Relaxed structures from a DFT study of the coincidence interface of Si-terminated CoSi2(111) with N-terminated wurtzite AlN(000-1)

They can include metastable forms and reference structures, such as a clean host or a free molecule. Learned potentials proposed many of the starting structures, and made any amorphous part.

A slab (Al104Co36N104Si72, net moment 8.5 μB), relaxed in r2SCAN with the first 53 atoms held:
316
Lattice="11.2757 0 0 -5.6379 9.765 0 0 0 43.8426" pbc="T T F"
N 0.176 6.709 23.759
N 4.488 2.232 23.908
N 7.559 2.936 23.891
N -0.649 3.712 23.902
N 2.351 4.533 23.902
N 5.415 5.24 23.897
N -2.798 5.924 23.886
N 3.19 7.514 23.899
N -2.012 8.928 23.914
N 0.988 9.7 23.892
N 9.715 0.719 23.954
N 1.488 1.466 23.97
N 6.252 8.213 23.959
Al 3.259 0.918 24.55
Al 6.229 1.706 24.455
Al 9.303 2.517 24.548
Al 4.09 4 24.463
Al 7.144 4.7 24.461
Al -1.04 5.482 24.484
Al 1.856 6.281 24.479
Al 4.889 6.96 24.543
Al -0.272 8.388 24.473
Al 1.117 3.248 24.568
Al -3.301 7.631 24.572
Al 2.716 9.279 24.568
Al 0.179 0.21 24.678
Si 2.111 7.807 26.745
Si 2.057 1.276 26.846
Si 9.615 1.294 26.83
Si 0.177 4.501 26.763
Si 5.817 7.832 26.824
Si -1.71 7.852 26.75
Si 5.848 1.311 26.861
Si 3.943 4.515 26.867
Si 7.682 4.557 26.865
Co 0.189 6.721 26.867
Co 0.189 0.208 27.298
Co 3.943 0.233 27.311
Co 7.775 0.165 27.259
Co -1.701 3.445 27.319
Co 1.996 3.418 27.331
Co 3.966 6.725 27.287
Co -3.564 6.808 27.263
Co 5.824 3.458 27.468
Si 2.048 5.628 28.071
Si -1.681 5.663 28.059
Si 0.211 8.884 28.083
Si 7.712 2.344 28.193
Si 0.158 2.354 28.237
Si 3.924 2.384 28.229
Si 5.842 5.656 28.16
Si -3.567 8.929 28.203
Si 3.972 8.88 28.203
N 3.222 0.962 6.696
N 9.286 2.466 6.695
N 1.914 6.225 6.734
N 4.953 6.966 6.73
N 0.18 0.215 6.82
N 6.256 1.715 6.82
N 1.05 3.212 6.82
N 4.084 3.969 6.821
N 7.123 4.719 6.758
N -1.113 5.469 6.821
N -3.289 7.73 6.82
N -0.255 8.472 6.753
N 2.789 9.219 6.821
Al 7.605 2.988 7.124
Al 5.416 5.255 7.137
Al 0.222 6.752 7.138
Al 3.236 7.417 7.127
Al -1.96 9.026 7.122
Al 9.703 0.779 7.156
Al 1.553 1.44 7.155
Al 4.473 2.172 7.156
Al -0.733 3.667 7.154
Al 2.333 4.524 7.168
Al -2.88 5.946 7.176
Al 6.207 8.187 7.168
Al 1.019 9.691 7.174
N 9.726 0.696 9.095
N 1.464 1.468 9.094
N 4.527 2.219 9.095
N 7.545 2.958 9.091
N -0.679 3.726 9.095
N 2.353 4.451 9.1
N 5.374 5.211 9.096
N -2.851 5.973 9.104
N 0.171 6.712 9.096
N 3.21 7.483 9.093
N 6.263 8.23 9.1
N -1.996 8.966 9.091
N 1.054 9.732 9.102
Al 0.179 0.21 9.648
Al 3.214 0.958 9.605
Al 6.256 1.72 9.646
Al 9.284 2.462 9.605
Al 1.045 3.215 9.648
Al 4.089 3.963 9.647
Al 7.11 4.709 9.616
Al -1.116 5.471 9.649
Al 1.913 6.222 9.61
Al 4.944 6.971 9.609
Al -3.283 7.727 9.648
Al -0.262 8.467 9.613
Al 2.786 9.22 9.647
N 3.215 0.962 11.536
N 9.288 2.463 11.536
N 7.119 4.717 11.542
N 1.915 6.217 11.54
N 4.951 6.971 11.539
N -0.253 8.473 11.542
N 0.18 0.21 11.557
N 6.25 1.712 11.557
N 1.047 3.214 11.558
N 4.082 3.965 11.558
N -1.123 5.467 11.56
N -3.29 7.72 11.559
N 2.781 9.225 11.558
Al 9.72 0.714 12.104
Al 1.484 1.46 12.105
Al 4.514 2.211 12.104
Al 7.554 2.965 12.098
Al -0.69 3.712 12.105
Al 2.348 4.469 12.106
Al 5.386 5.22 12.098
Al -2.859 5.966 12.107
Al 0.182 6.722 12.099
Al 3.217 7.468 12.097
Al 6.248 8.22 12.105
Al -1.987 8.976 12.098
Al 1.045 9.723 12.105
N 9.721 0.713 14.019
N 1.483 1.46 14.019
N 4.515 2.212 14.02
N 7.553 2.964 14.017
N -0.689 3.713 14.021
N 2.348 4.467 14.021
N 5.385 5.218 14.017
N -2.857 5.967 14.022
N 0.181 6.721 14.019
N 3.216 7.47 14.016
N 6.249 8.222 14.019
N -1.989 8.975 14.017
N 1.046 9.724 14.021
Al 0.18 0.21 14.573
Al 3.216 0.961 14.577
Al 6.251 1.713 14.573
Al 9.285 2.463 14.577
Al 1.048 3.213 14.573
Al 4.084 3.966 14.573
Al 7.117 4.715 14.575
Al -1.121 5.467 14.572
Al 1.915 6.22 14.574
Al 4.951 6.969 14.574
Al -3.291 7.722 14.571
Al -0.255 8.473 14.574
Al 2.783 9.224 14.57
N 0.18 0.21 16.488
N 3.215 0.962 16.491
N 6.25 1.714 16.491
N 9.285 2.461 16.491
N 1.049 3.212 16.488
N 4.085 3.965 16.491
N 7.117 4.714 16.492
N -1.122 5.466 16.49
N 1.916 6.22 16.491
N 4.952 6.97 16.49
N -3.292 7.722 16.487
N -0.256 8.474 16.491
N 2.783 9.225 16.487
Al 9.723 0.709 17.047
Al 1.479 1.46 17.049
Al 4.515 2.213 17.05
Al 7.552 2.963 17.049
Al -0.685 3.71 17.041
Al 2.349 4.463 17.042
Al 5.383 5.219 17.049
Al -2.859 5.97 17.04
Al 0.18 6.72 17.039
Al 3.219 7.475 17.042
Al 6.251 8.224 17.047
Al -1.994 8.974 17.044
Al 1.049 9.727 17.041
N 9.726 0.709 18.963
N 1.479 1.458 18.966
N 4.512 2.212 18.971
N 7.554 2.961 18.969
N -0.682 3.705 18.955
N 2.35 4.463 18.957
N 5.384 5.221 18.969
N -2.86 5.969 18.955
N 0.18 6.72 18.955
N 3.221 7.48 18.956
N 6.25 8.226 18.964
N -1.999 8.974 18.958
N 1.048 9.728 18.957
Al 0.18 0.21 19.536
Al 3.208 0.958 19.528
Al 6.248 1.711 19.52
Al 9.294 2.458 19.521
Al 1.053 3.209 19.521
Al 4.083 3.968 19.522
Al 7.12 4.716 19.518
Al -1.123 5.457 19.491
Al 1.924 6.221 19.493
Al 4.952 6.978 19.523
Al -3.296 7.719 19.52
Al -0.262 8.479 19.495
Al 2.783 9.231 19.518
N 6.241 1.711 21.441
N 9.299 2.457 21.44
N 1.063 3.21 21.442
N 4.085 3.975 21.443
N 7.125 4.711 21.435
N -1.118 5.448 21.393
N 1.929 6.23 21.397
N 4.949 6.984 21.443
N -3.3 7.709 21.438
N -0.272 8.478 21.4
N 2.777 9.24 21.435
N 0.181 0.21 21.461
N 3.205 0.953 21.451
Al 0.179 6.716 21.892
Al 9.724 0.71 22.027
Al 1.478 1.46 22.035
Al 4.501 2.215 21.989
Al 7.561 2.952 21.979
Al -0.671 3.711 21.984
Al 2.346 4.489 21.983
Al 5.394 5.232 21.983
Al -2.835 5.957 21.975
Al 3.208 7.49 21.982
Al 6.251 8.225 22.029
Al -2.002 8.957 21.991
Al 1.029 9.713 21.977
Si -3.569 6.732 29.648
Si 0.191 6.72 29.609
Si 0.189 0.205 29.688
Si 3.945 0.216 29.675
Si 7.717 0.201 29.658
Si -1.697 3.456 29.673
Si 2.056 3.457 29.687
Si 5.827 3.463 29.741
Si 3.957 6.719 29.654
Co -1.669 5.649 30.338
Co 2.049 5.65 30.347
Co 0.192 8.866 30.349
Co 5.833 5.65 30.435
Co 3.947 8.884 30.448
Co 0.181 2.374 30.473
Co 3.935 2.374 30.475
Co 7.715 2.362 30.453
Co -3.567 8.891 30.451
Si 2.063 1.29 31.245
Si 5.827 1.271 31.21
Si 9.583 1.286 31.243
Si 0.187 4.558 31.214
Si 3.934 4.567 31.201
Si 7.725 4.558 31.194
Si -1.684 7.8 31.213
Si 2.064 7.8 31.218
Si 5.829 7.805 31.232
Si 7.708 2.374 32.747
Si -1.683 5.638 32.675
Si 2.06 5.639 32.68
Si 5.828 5.637 32.734
Si 0.19 8.878 32.682
Si 3.943 8.883 32.748
Si 0.186 2.381 32.765
Si 3.944 2.376 32.761
Si -3.565 8.886 32.75
Co 2.065 1.291 33.539
Co 5.827 1.273 33.504
Co 9.583 1.288 33.536
Co 0.188 4.565 33.503
Co 3.935 4.561 33.496
Co 7.721 4.556 33.49
Co -1.678 7.795 33.503
Co 2.056 7.796 33.507
Co 5.828 7.803 33.527
Si 0.187 0.205 34.319
Si 3.95 0.196 34.308
Si 7.702 0.196 34.312
Si -1.685 3.47 34.303
Si 2.062 3.473 34.306
Si 5.828 3.464 34.281
Si -3.56 6.719 34.303
Si 0.189 6.719 34.325
Si 3.939 6.722 34.305
Si 2.067 1.292 35.833
Si 5.827 1.287 35.806
Si 9.584 1.291 35.832
Si 7.71 4.55 35.796
Si 0.188 4.554 35.806
Si 3.943 4.551 35.8
Si -1.686 7.799 35.806
Si 2.063 7.799 35.809
Si 5.827 7.802 35.825
Co 0.188 0.206 36.602
Co 3.949 0.205 36.592
Co 7.703 0.205 36.596
Co -1.691 3.465 36.587
Co 2.068 3.466 36.59
Co 5.827 3.463 36.564
Co -3.568 6.715 36.587
Co 0.188 6.717 36.613
Co 3.945 6.716 36.59
Si 3.952 2.381 37.243
Si 7.7 2.381 37.245
Si 5.827 5.627 37.243
Si 0.188 2.384 37.257
Si -1.692 5.632 37.266
Si 2.069 5.633 37.268
Si -3.566 8.882 37.259
Si 0.188 8.886 37.271
Si 3.943 8.883 37.261
